Relaxed structures from a DFT study of Ta(NMe2)5 adsorbed on hydroxylated monoclinic HfO2(-111), with 2.3 terminal OH and 2.3 bridging OH per nm²

They can include metastable forms and reference structures, such as a clean host or a free molecule. Learned potentials proposed many of the starting structures, and made any amorphous part.

A slab (C10H42Hf36N5O78Ta), relaxed in r2SCAN+rVV10 with the first 45 atoms held:
172
Lattice="11.8704 0 0 -4.9449 11.0328 0 0 0 35" pbc="T T F"
H 5.751 0.775 5.004
H 0.148 4.439 5
H 6.411 8.122 5.001
O 6.536 0.742 5.556
O 0.933 4.409 5.553
O 7.196 8.091 5.554
H 7.313 2.317 5.789
H 1.708 5.995 5.787
H -3.897 9.674 5.787
O 7.827 3.063 6.194
O 2.221 6.74 6.193
O -3.384 10.418 6.194
O 10.59 0.437 6.717
O 4.985 4.115 6.717
O -0.62 7.793 6.717
O 4.18 0.523 6.891
O -1.425 4.201 6.891
O 4.84 7.878 6.891
O 1.743 1.992 7.309
Hf 9.5 2.307 7.263
O 8.008 5.67 7.308
Hf 3.895 5.984 7.263
O 2.403 9.348 7.307
Hf -1.71 9.662 7.263
Hf 6.26 0.164 7.485
O 8.253 0.694 7.528
Hf 3.756 2.563 7.468
Hf 0.655 3.841 7.484
O 2.648 4.372 7.528
Hf -1.849 6.241 7.467
Hf 6.92 7.519 7.484
O -2.957 8.05 7.527
Hf 4.416 9.918 7.467
Hf 0.508 0.409 7.787
Hf 6.774 4.087 7.787
Hf 1.168 7.764 7.787
O 5.817 2.115 8.188
O 0.213 5.793 8.187
O 6.478 9.47 8.187
O -0.555 2.245 8.378
O 5.71 5.923 8.378
O 0.104 9.6 8.378
O 8.502 3.201 8.729
O 2.897 6.879 8.728
O -2.708 10.556 8.728
O 3.703 2.778 9.436
O -1.906 6.442 9.431
O 4.362 10.131 9.436
O 6.62 0.165 9.787
O 1.008 3.82 9.79
O 7.273 7.506 9.782
O 0.205 0.301 9.94
O 6.47 3.971 9.943
O 0.863 7.653 9.94
Hf 5.486 1.979 10.295
Hf -0.112 5.652 10.293
Hf 6.152 9.334 10.294
Hf 5.992 5.956 10.538
Hf 0.399 9.637 10.537
O 4.22 0.415 10.579
Hf -0.27 2.272 10.553
O -1.381 4.087 10.616
O 4.88 7.771 10.603
O 9.617 1.679 10.687
Hf 8.515 3.493 10.749
O 4.022 5.355 10.693
O -1.579 9.036 10.686
Hf 2.9 7.186 10.766
Hf -2.692 10.852 10.761
Hf 8.356 0.103 10.998
Hf 2.756 3.792 10.99
Hf -2.849 7.479 10.975
O 8.04 5.471 11.343
O 2.425 9.165 11.347
O 1.769 1.794 11.361
O 7.224 1.953 11.543
O 1.625 5.622 11.505
O -3.975 9.309 11.503
O -1.062 6.672 11.839
O 4.537 2.962 11.867
O 5.21 10.354 11.853
O -0.285 2.523 12.59
O 5.998 6.245 12.558
O 0.384 9.963 12.55
O 8.819 3.527 12.922
O 3.196 7.188 12.913
O -2.401 10.877 12.933
O 8.043 0.009 13.109
O 2.423 3.659 13.091
O -3.182 7.347 13.069
Hf 1.488 1.666 13.518
Hf 7.742 5.384 13.484
Hf 2.08 9.082 13.576
O 6.266 8.751 13.75
Hf 7.583 1.965 13.766
Hf 4.478 3.223 13.83
O -0.013 5.059 13.76
Hf 1.986 5.61 13.791
Hf -1.113 6.889 13.798
Hf -3.609 9.291 13.798
Hf 5.161 10.551 13.817
O 5.629 1.444 13.912
O 6.506 3.808 13.921
O 0.242 0.096 14.026
Hf -1.246 3.468 14.049
Hf 4.993 7.153 14.013
O 0.89 7.425 13.967
Hf -0.528 10.786 14.101
O 9.657 1.566 14.436
O 4.061 5.257 14.406
O -1.558 8.902 14.418
O 3.255 1.671 14.592
O -2.353 5.359 14.566
O 3.933 8.996 14.56
O 1.066 10 15.024
O 0.428 2.706 15.117
O 6.681 6.39 15.094
H 0.945 3.459 15.504
H 7.193 7.154 15.476
O 1.715 5.038 15.743
O 7.969 8.694 15.742
H 8.563 1.647 15.886
O 7.595 1.8 15.931
H 6.145 3.958 16.208
H 2.534 4.985 16.242
H -3.082 8.619 16.237
H 4.443 3.398 16.39
H 3.61 10.444 16.431
H -1.891 4.315 16.615
H 1.483 10.821 16.6
H 5.348 10.852 16.584
H 4.479 1.057 16.786
C 5.325 3.83 16.911
H -0.732 10.327 16.982
C 4.416 10.624 17.141
H 10.264 2.649 17.207
H 5.008 4.833 17.23
H 8.151 5.569 17.287
C 4.677 0.191 17.418
C 9.917 3.642 17.487
N 1.181 11.021 17.569
H 0.962 8.923 17.718
H 4.616 9.673 17.659
N 5.685 2.99 18.03
N 8.552 3.617 17.991
N 9.039 0.657 18.061
Ta 7.44 1.955 18.091
H -1.255 4.052 18.23
C 8.11 4.986 18.217
C 1.391 9.752 18.291
H 4.215 0.366 18.39
H 2.454 9.572 18.43
H 3.64 2.665 18.471
H 11.064 0.965 18.578
H 7.088 5.01 18.587
C 4.577 2.955 18.967
H 8.761 5.482 18.951
C 10.094 0.772 19.057
H 0.908 9.799 19.267
H 4.407 3.954 19.398
H 5.256 10.875 19.635
H 9.889 1.589 19.749
H 4.772 2.256 19.778
N 7.269 1.733 20.079
H 2.821 10.737 20.256
H 6.892 3.786 20.376
C 7.446 0.538 20.875
C 7.101 2.884 20.949
H 6.517 0.254 21.392
H 8.011 3.058 21.54
H 8.208 0.698 21.651
H 6.275 2.732 21.658

A slab (C10H42Hf36N5O78Ta), relaxed in r2SCAN+rVV10 with the first 45 atoms held:
172
Lattice="11.8704 0 0 -4.9449 11.0328 0 0 0 35" pbc="T T F"
H 5.751 0.775 5.004
H 0.148 4.439 5
H 6.411 8.122 5.001
O 6.536 0.742 5.556
O 0.933 4.409 5.553
O 7.196 8.091 5.554
H 7.313 2.317 5.789
H 1.708 5.995 5.787
H -3.897 9.674 5.787
O 7.827 3.063 6.194
O 2.221 6.74 6.193
O -3.384 10.418 6.194
O 10.59 0.437 6.717
O 4.985 4.115 6.717
O -0.62 7.793 6.717
O 4.18 0.523 6.891
O -1.425 4.201 6.891
O 4.84 7.878 6.891
O 1.743 1.992 7.309
Hf 9.5 2.307 7.263
O 8.008 5.67 7.308
Hf 3.895 5.984 7.263
O 2.403 9.348 7.307
Hf -1.71 9.662 7.263
Hf 6.26 0.164 7.485
O 8.253 0.694 7.528
Hf 3.756 2.563 7.468
Hf 0.655 3.841 7.484
O 2.648 4.372 7.528
Hf -1.849 6.241 7.467
Hf 6.92 7.519 7.484
O -2.957 8.05 7.527
Hf 4.416 9.918 7.467
Hf 0.508 0.409 7.787
Hf 6.774 4.087 7.787
Hf 1.168 7.764 7.787
O 5.817 2.115 8.188
O 0.213 5.793 8.187
O 6.478 9.47 8.187
O -0.555 2.245 8.378
O 5.71 5.923 8.378
O 0.104 9.6 8.378
O 8.502 3.201 8.729
O 2.897 6.879 8.728
O -2.708 10.556 8.728
O 3.702 2.773 9.436
O -1.902 6.45 9.431
O 4.361 10.133 9.436
O 6.618 0.155 9.792
O 1.012 3.82 9.789
O 7.275 7.508 9.782
O 0.204 0.302 9.94
O 6.471 3.974 9.944
O 0.866 7.657 9.941
Hf 5.488 1.979 10.299
Hf -0.111 5.653 10.293
Hf 6.151 9.335 10.296
Hf 5.999 5.958 10.536
O 4.222 0.412 10.596
Hf -0.268 2.279 10.553
O -1.382 4.091 10.604
O 4.879 7.77 10.596
Hf 0.393 9.641 10.552
O 9.623 1.683 10.687
O 4.026 5.352 10.69
O -1.577 9.039 10.688
Hf 8.514 3.496 10.751
Hf 2.905 7.17 10.75
Hf -2.698 10.851 10.755
Hf 8.365 0.117 10.996
Hf 2.76 3.788 10.994
Hf -2.847 7.481 10.978
O 8.046 5.477 11.339
O 1.768 1.791 11.361
O 2.427 9.155 11.351
O 7.231 1.95 11.525
O 1.629 5.62 11.501
O -3.974 9.311 11.502
O -1.054 6.678 11.842
O 4.535 2.959 11.867
O 5.209 10.352 11.857
O -0.276 2.556 12.584
O 6.012 6.264 12.552
O 0.393 9.952 12.59
O 8.824 3.534 12.918
O 3.197 7.192 12.897
O -2.39 10.872 12.927
O 2.427 3.661 13.095
O -3.17 7.353 13.073
O 3.091 11.028 13.103
Hf 1.47 1.679 13.51
Hf 7.75 5.381 13.482
Hf 2.138 9.035 13.496
Hf 7.591 1.955 13.78
Hf 4.485 3.223 13.841
O -0.006 5.073 13.764
Hf 1.989 5.608 13.798
Hf -1.105 6.895 13.803
O 6.273 8.755 13.769
Hf -3.61 9.287 13.811
Hf 5.161 10.563 13.827
O 5.62 1.424 13.901
O 6.505 3.804 13.871
O 0.248 0.098 14.003
Hf 5.01 7.147 14.017
O 0.906 7.446 13.974
Hf -1.254 3.478 14.061
Hf -0.592 10.824 14.087
O 9.676 1.566 14.383
O 4.069 5.266 14.378
O -1.536 8.92 14.418
O 3.928 8.974 14.524
O 3.245 1.65 14.565
O -2.343 5.365 14.559
O 0.429 2.71 15.111
O 6.687 6.378 15.091
O 1.125 10.024 15.058
H 0.946 3.456 15.512
H 7.202 7.125 15.495
O 1.729 5.034 15.738
O -3.885 8.69 15.742
O 7.541 1.766 15.865
H 1.383 10.418 15.936
H 8.503 1.689 15.985
H 6.045 3.73 16.091
H 4.279 3.314 16.226
H 2.526 4.988 16.273
H -3.087 8.641 16.275
H 3.491 10.404 16.254
H 5.234 10.799 16.463
H 9.623 3.974 16.609
H 4.336 0.785 16.8
C 5.202 3.636 16.771
H -0.655 10.016 16.764
C 4.287 10.513 16.985
H 4.962 4.651 17.128
H 10.101 2.406 17.331
H 1.303 8.776 17.387
H 4.486 9.512 17.399
C -0.36 10.905 17.352
C 9.671 3.382 17.55
H 7.756 5.216 17.55
N 1.055 10.874 17.686
N 5.471 2.727 17.839
N 8.871 0.431 17.992
Ta 7.164 1.59 18.121
N 8.356 3.266 18.137
H 3.404 2.502 18.242
H -1.501 3.931 18.198
C 1.393 9.539 18.177
H -1.01 10.89 18.242
C 7.859 4.596 18.455
H 10.883 0.598 18.629
H 2.41 9.525 18.566
C 4.349 2.734 18.758
H 6.887 4.538 18.942
C 9.873 0.452 19.043
H 0.72 9.226 18.988
H 8.552 5.122 19.128
H 4.225 3.729 19.215
H 4.48 2.01 19.559
H 4.943 10.534 19.597
H 9.684 1.257 19.751
N 6.978 1.495 20.107
H 0.583 11 20.129
H 8.315 3.046 20.577
C 6.147 0.537 20.817
C 7.646 2.35 21.075
H 1.815 10.865 21.396
H 5.486 1.051 21.529
H 6.912 2.92 21.663
H 8.229 1.749 21.787

A slab (C10H42Hf36N5O78Ta), relaxed in r2SCAN+rVV10 with the first 45 atoms held:
172
Lattice="11.8704 0 0 -4.9449 11.0328 0 0 0 35" pbc="T T F"
H 5.751 0.775 5.004
H 0.148 4.439 5
H 6.411 8.122 5.001
O 6.536 0.742 5.556
O 0.933 4.409 5.553
O 7.196 8.091 5.554
H 7.313 2.317 5.789
H 1.708 5.995 5.787
H -3.897 9.674 5.787
O 7.827 3.063 6.194
O 2.221 6.74 6.193
O -3.384 10.418 6.194
O 10.59 0.437 6.717
O 4.985 4.115 6.717
O -0.62 7.793 6.717
O 4.18 0.523 6.891
O -1.425 4.201 6.891
O 4.84 7.878 6.891
O 1.743 1.992 7.309
Hf 9.5 2.307 7.263
O 8.008 5.67 7.308
Hf 3.895 5.984 7.263
O 2.403 9.348 7.307
Hf -1.71 9.662 7.263
Hf 6.26 0.164 7.485
O 8.253 0.694 7.528
Hf 3.756 2.563 7.468
Hf 0.655 3.841 7.484
O 2.648 4.372 7.528
Hf -1.849 6.241 7.467
Hf 6.92 7.519 7.484
O -2.957 8.05 7.527
Hf 4.416 9.918 7.467
Hf 0.508 0.409 7.787
Hf 6.774 4.087 7.787
Hf 1.168 7.764 7.787
O 5.817 2.115 8.188
O 0.213 5.793 8.187
O 6.478 9.47 8.187
O -0.555 2.245 8.378
O 5.71 5.923 8.378
O 0.104 9.6 8.378
O 8.502 3.201 8.729
O 2.897 6.879 8.728
O -2.708 10.556 8.728
O 3.702 2.772 9.432
O -1.904 6.455 9.436
O 4.362 10.127 9.435
O 6.616 0.142 9.789
O 1.009 3.83 9.782
O 7.278 7.51 9.792
O 0.205 0.296 9.943
O 6.471 3.979 9.942
O 0.864 7.657 9.94
Hf 5.493 1.975 10.294
Hf -0.115 5.657 10.296
Hf 6.148 9.334 10.299
Hf -0.267 2.279 10.537
O 4.223 0.412 10.605
O -1.386 4.092 10.597
Hf 5.998 5.963 10.551
O 4.882 7.767 10.597
Hf 0.392 9.633 10.552
O 9.631 1.674 10.69
O 4.027 5.361 10.687
O -1.588 9.037 10.686
Hf 8.51 3.492 10.751
Hf 2.907 7.173 10.755
Hf -2.697 10.85 10.751
Hf 8.365 0.11 10.994
Hf 2.757 3.802 10.978
Hf -2.847 7.472 10.996
O 1.78 1.798 11.34
O 8.032 5.477 11.351
O 2.427 9.146 11.361
O 7.234 1.941 11.501
O 1.63 5.632 11.502
O -3.98 9.305 11.526
O 4.55 3 11.842
O -1.057 6.675 11.857
O 5.195 10.314 11.867
O -0.254 2.584 12.553
O 5.997 6.272 12.589
O 0.381 9.908 12.584
O 8.801 3.515 12.898
O 3.213 7.193 12.927
O -2.388 10.887 12.918
O 2.433 3.673 13.073
O -3.175 7.349 13.103
O 3.086 11.015 13.095
Hf 1.483 1.701 13.483
Hf 7.742 5.356 13.497
Hf 2.128 9.033 13.511
O 5.598 1.393 13.761
Hf 7.593 1.929 13.798
Hf 4.499 3.216 13.803
O 0.006 5.077 13.768
Hf 1.993 5.607 13.811
Hf -1.105 6.885 13.827
Hf -3.622 9.308 13.783
Hf 5.144 10.577 13.841
O 0.239 0.125 13.875
O 6.277 8.777 13.897
Hf -1.257 3.468 14.017
O 6.51 3.767 13.974
O 0.906 7.453 14.005
Hf 5.011 7.144 14.085
Hf -0.595 10.832 14.059
O 9.673 1.587 14.377
O 4.067 5.24 14.417
O -1.538 8.922 14.388
O -2.338 5.297 14.526
O 3.261 1.684 14.56
O 3.903 9.002 14.565
O 0.419 2.699 15.092
O 6.727 6.344 15.056
O 1.086 10.065 15.112
H 0.935 3.446 15.496
H 1.603 10.81 15.512
O 7.332 1.357 15.737
O 1.718 5.011 15.742
H 6.978 6.727 15.943
O -3.683 9.106 15.867
H -2.723 9.034 15.998
H 11.615 0.021 16.088
H 4.896 10.662 16.217
H 8.128 1.312 16.275
H 2.516 4.962 16.275
H -2.774 6.713 16.264
H -1.041 7.139 16.479
H 3.294 0.32 16.65
H 4.945 6.27 16.762
H 4.962 8.073 16.8
C 5.824 10.962 16.765
C -1.983 6.836 16.998
H 10.544 0.943 17.136
H 6.919 5.062 17.376
H -1.768 5.84 17.415
C 5.225 7.163 17.351
H -1.16 9.783 17.358
H 1.401 1.525 17.589
C -1.605 10.751 17.584
N 6.641 7.154 17.683
N 6.08 10.033 17.819
N -2.365 7.782 18.004
Ta 7.783 8.918 18.122
H 4.026 0.266 18.247
C 7 5.822 18.169
H 4.577 7.138 18.241
H 4.008 9.802 18.195
N -2.923 10.611 18.16
C 1.505 0.897 18.488
H 8.018 5.822 18.556
H -0.361 7.976 18.657
C 4.948 10.025 18.726
H 0.53 0.821 18.967
H 6.333 5.496 18.98
C -1.371 7.814 19.062
H 2.185 1.426 19.172
H 4.819 11.012 19.199
H 5.07 9.288 19.515
H -1.347 6.861 19.613
H -1.579 8.613 19.772
H 6.144 7.271 20.113
N 7.578 8.815 20.107
H -2.974 10.376 20.595
C 6.748 7.849 20.807
C -3.641 9.671 21.083
H 7.36 7.153 21.396
H 6.072 8.357 21.51
H -4.385 10.232 21.668
H -3.058 9.072 21.797

A slab (C10H42Hf36N5O78Ta), relaxed in r2SCAN+rVV10 with the first 45 atoms held:
172
Lattice="11.8704 0 0 -4.9449 11.0328 0 0 0 35" pbc="T T F"
H 5.751 0.775 5.004
H 0.148 4.439 5
H 6.411 8.122 5.001
O 6.536 0.742 5.556
O 0.933 4.409 5.553
O 7.196 8.091 5.554
H 7.313 2.317 5.789
H 1.708 5.995 5.787
H -3.897 9.674 5.787
O 7.827 3.063 6.194
O 2.221 6.74 6.193
O -3.384 10.418 6.194
O 10.59 0.437 6.717
O 4.985 4.115 6.717
O -0.62 7.793 6.717
O 4.18 0.523 6.891
O -1.425 4.201 6.891
O 4.84 7.878 6.891
O 1.743 1.992 7.309
Hf 9.5 2.307 7.263
O 8.008 5.67 7.308
Hf 3.895 5.984 7.263
O 2.403 9.348 7.307
Hf -1.71 9.662 7.263
Hf 6.26 0.164 7.485
O 8.253 0.694 7.528
Hf 3.756 2.563 7.468
Hf 0.655 3.841 7.484
O 2.648 4.372 7.528
Hf -1.849 6.241 7.467
Hf 6.92 7.519 7.484
O -2.957 8.05 7.527
Hf 4.416 9.918 7.467
Hf 0.508 0.409 7.787
Hf 6.774 4.087 7.787
Hf 1.168 7.764 7.787
O 5.817 2.115 8.188
O 0.213 5.793 8.187
O 6.478 9.47 8.187
O -0.555 2.245 8.378
O 5.71 5.923 8.378
O 0.104 9.6 8.378
O 8.502 3.201 8.729
O 2.897 6.879 8.728
O -2.708 10.556 8.728
O 3.709 2.787 9.426
O -1.912 6.451 9.434
O 4.373 10.131 9.441
O 6.623 0.142 9.797
O 1.007 3.841 9.774
O 7.286 7.524 9.808
O 0.199 0.289 9.948
O 6.47 3.981 9.941
O 0.862 7.662 9.945
Hf 5.496 1.976 10.29
Hf -0.111 5.655 10.279
Hf 6.157 9.335 10.297
Hf -0.27 2.285 10.537
O 4.22 0.415 10.551
O -1.389 4.085 10.585
Hf 5.998 5.967 10.558
O 4.882 7.769 10.568
Hf 0.377 9.643 10.593
O 9.633 1.658 10.709
O 4.038 5.371 10.715
O -1.6 9.036 10.694
Hf -2.69 10.872 10.736
Hf 8.511 3.483 10.756
Hf 2.906 7.189 10.759
Hf 8.355 0.1 10.997
Hf 2.761 3.81 10.965
Hf -2.848 7.468 11.009
O 1.766 1.825 11.307
O 8.022 5.457 11.359
O 2.417 9.154 11.367
O 7.229 1.942 11.511
O 1.632 5.644 11.497
O -3.971 9.322 11.58
O 4.543 2.977 11.837
O -1.072 6.641 11.832
O 5.199 10.252 11.892
O -0.265 2.585 12.558
O 6.03 6.361 12.598
O 0.373 9.948 12.616
O -2.332 10.961 12.834
O 8.82 3.501 12.918
O 3.224 7.228 12.926
O 2.434 3.688 13.047
O -3.215 7.321 13.109
O 3.09 11.026 13.088
Hf 1.501 1.728 13.457
Hf 7.758 5.356 13.501
Hf 2.091 9.059 13.514
Hf -3.514 9.385 13.742
O 0.246 0.149 13.816
O 5.571 1.389 13.841
Hf 7.563 1.909 13.797
Hf 4.504 3.228 13.797
O 0.019 5.037 13.768
Hf 2.006 5.618 13.788
Hf -1.099 6.837 13.783
Hf 5.182 10.586 13.836
O 6.514 3.766 13.931
Hf -1.251 3.447 14.046
O 0.916 7.432 13.999
Hf 5.021 7.176 14.098
O -1.494 8.802 14.159
O 6.413 8.814 14.206
Hf -0.709 10.831 14.19
O 9.681 1.547 14.432
O 4.075 5.278 14.366
O 3.935 9.037 14.535
O 3.247 1.769 14.57
O -2.341 5.299 14.571
O 0.436 2.675 15.103
O 6.66 6.23 15.124
O 1.051 10.045 15.146
O -2.582 10.437 15.44
H 0.958 3.431 15.483
H 1.575 10.79 15.532
O 1.756 4.979 15.722
H 1.933 0.166 15.844
O 7.361 1.317 15.751
H 7.034 6.656 15.922
H -2.986 8.028 16.148
H 8.217 1.231 16.181
H 2.578 4.869 16.207
H 5.414 2.853 16.356
H 3.887 6.91 16.391
H 4.793 4.525 16.493
H 5.388 7.905 16.594
H -2.591 6.403 16.74
H 9.828 4.036 16.923
H 8.203 3.305 17.011
C -2.934 7.389 17.043
C 5.012 3.614 17.051
C 4.546 7.441 17.112
H 7.101 9.291 17.12
H 4.078 3.199 17.461
H 3.924 8.263 17.497
C 9.037 3.676 17.605
N 7.643 7.317 17.704
H -2.176 7.865 17.681
C 7.228 8.679 18.026
H 6.639 1.87 18.098
N 5.977 3.879 18.097
N 4.997 6.549 18.144
H 9.475 2.841 18.172
H 3.114 5.558 18.214
N 8.603 4.741 18.482
H -1.323 5.594 18.519
Ta 6.793 5.656 18.602
H 6.293 8.69 18.584
H -3.872 9.175 18.634
C 6.296 2.643 18.796
C 3.841 6.044 18.878
C -2.124 5.284 19.202
H 5.404 2.255 19.309
H 3.313 6.865 19.383
H 7.072 2.806 19.543
H 4.145 5.317 19.632
H -2.415 6.148 19.803
H -1.698 4.525 19.873
H 5.603 7.638 20.519
N 6.767 5.886 20.568
H 7.934 4.2 21.032
C 6.098 6.988 21.239
C 7.387 4.996 21.534
H 6.815 7.589 21.814
H 5.34 6.615 21.943
H 6.633 4.542 22.189
H 8.092 5.546 22.173

A slab (C10H42Hf36N5O78Ta), relaxed in r2SCAN+rVV10 with the first 45 atoms held:
172
Lattice="11.8704 0 0 -4.9449 11.0328 0 0 0 35" pbc="T T F"
H 5.751 0.775 5.004
H 0.148 4.439 5
H 6.411 8.122 5.001
O 6.536 0.742 5.556
O 0.933 4.409 5.553
O 7.196 8.091 5.554
H 7.313 2.317 5.789
H 1.708 5.995 5.787
H -3.897 9.674 5.787
O 7.827 3.063 6.194
O 2.221 6.74 6.193
O -3.384 10.418 6.194
O 10.59 0.437 6.717
O 4.985 4.115 6.717
O -0.62 7.793 6.717
O 4.18 0.523 6.891
O -1.425 4.201 6.891
O 4.84 7.878 6.891
O 1.743 1.992 7.309
Hf 9.5 2.307 7.263
O 8.008 5.67 7.308
Hf 3.895 5.984 7.263
O 2.403 9.348 7.307
Hf -1.71 9.662 7.263
Hf 6.26 0.164 7.485
O 8.253 0.694 7.528
Hf 3.756 2.563 7.468
Hf 0.655 3.841 7.484
O 2.648 4.372 7.528
Hf -1.849 6.241 7.467
Hf 6.92 7.519 7.484
O -2.957 8.05 7.527
Hf 4.416 9.918 7.467
Hf 0.508 0.409 7.787
Hf 6.774 4.087 7.787
Hf 1.168 7.764 7.787
O 5.817 2.115 8.188
O 0.213 5.793 8.187
O 6.478 9.47 8.187
O -0.555 2.245 8.378
O 5.71 5.923 8.378
O 0.104 9.6 8.378
O 8.502 3.201 8.729
O 2.897 6.879 8.728
O -2.708 10.556 8.728
O 3.698 2.767 9.433
O -1.908 6.451 9.435
O 4.359 10.119 9.433
O 6.612 0.147 9.785
O 1.008 3.826 9.786
O 7.274 7.5 9.789
O 0.204 0.297 9.938
O 6.471 3.98 9.939
O 0.865 7.655 9.938
Hf 5.49 1.974 10.293
Hf -0.118 5.657 10.291
Hf 6.158 9.329 10.295
Hf -0.266 2.275 10.542
Hf 0.39 9.633 10.546
O 4.22 0.412 10.617
O -1.379 4.089 10.614
Hf 5.998 5.957 10.558
O 4.888 7.766 10.618
O 9.627 1.68 10.677
Hf 8.511 3.496 10.748
O 4.023 5.359 10.684
O -1.584 9.035 10.685
Hf 2.91 7.173 10.751
Hf -2.703 10.839 10.759
Hf 8.361 0.119 10.979
Hf 2.754 3.797 10.98
Hf -2.858 7.481 11.003
O 1.772 1.788 11.353
O 8.036 5.473 11.355
O 2.433 9.145 11.352
O 7.236 1.955 11.497
O 1.632 5.635 11.502
O -3.978 9.302 11.507
O 4.549 3.003 11.839
O -1.062 6.676 11.841
O 5.213 10.352 11.845
O -0.277 2.532 12.574
O 5.995 6.225 12.601
O 0.396 9.919 12.572
O 8.811 3.524 12.916
O 3.22 7.199 12.931
O -2.418 10.877 12.947
O 2.418 3.66 13.07
O -3.191 7.332 13.111
O 3.088 11.028 13.068
Hf 1.476 1.679 13.501
Hf 7.746 5.348 13.503
Hf 2.129 9.041 13.498
O 0 5.06 13.747
O 5.599 1.384 13.751
Hf 7.59 1.923 13.801
Hf 4.498 3.213 13.797
Hf 1.995 5.601 13.794
Hf -1.096 6.884 13.797
O 6.259 8.749 13.811
Hf 5.159 10.578 13.801
Hf -3.614 9.276 13.897
O 0.239 0.104 13.995
Hf -1.254 3.462 14.03
O 6.513 3.752 13.986
O 0.916 7.445 13.981
Hf -0.6 10.828 14.041
Hf 5.007 7.151 14.073
O -1.507 8.887 14.314
O 9.664 1.574 14.412
O 4.048 5.222 14.403
O 3.904 9.056 14.544
O 3.267 1.687 14.555
O -2.338 5.327 14.582
O 0.423 2.714 15.107
O 6.706 6.307 15.07
O 1.078 10.053 15.103
H 0.937 3.47 15.494
H 1.593 10.801 15.504
O 7.316 1.335 15.74
O 1.698 5.044 15.743
O -3.756 9.009 15.871
H 6.855 6.603 16.002
H -2.847 6.845 16.2
H -1.864 10.312 16.157
H 8.125 1.279 16.257
H 2.506 4.979 16.259
H -0.505 6.543 16.449
H 4.665 6.732 16.368
H 5.1 8.503 16.371
H -0.969 8.278 16.559
H 10.655 0.737 16.745
H 0.527 0.495 16.753
H 2.857 0.858 16.956
C -1.07 7.3 17.023
C 5.018 7.603 16.979
N -2.49 6.929 17.15
C -1.765 10.851 17.107
H -1.843 4.913 17.301
C 11.512 0.458 17.381
H -0.7 10.875 17.388
H 8.29 5.17 17.53
N 6.261 7.305 17.642
C 9.275 5.583 17.733
H 4.178 7.766 17.669
H 5.886 5.225 17.838
Ta 7.814 8.79 17.765
H -0.605 7.325 18.008
N 6.372 10.174 17.967
H 4.269 10.376 18.013
N -2.567 10.168 18.097
H -0.272 1.236 18.154
C 6.071 6.117 18.459
C 5.115 10.147 18.68
H -2.444 5.634 18.81
H 6.942 5.931 19.081
H 5.198 6.225 19.122
H 4.929 9.175 19.131
H 2.271 0.899 19.242
C -2.405 10.872 19.358
H 5.104 10.899 19.483
H -1.592 8.111 19.586
N 8.186 8.14 19.675
H -1.363 10.845 19.709
H -3.046 10.444 20.125
C -2.398 7.887 20.281
H 6.162 8.135 20.263
H -2.297 6.844 20.619
C 7.157 8.036 20.691
H 7.199 7.07 21.216
H -2.25 8.514 21.173
H 7.275 8.821 21.454
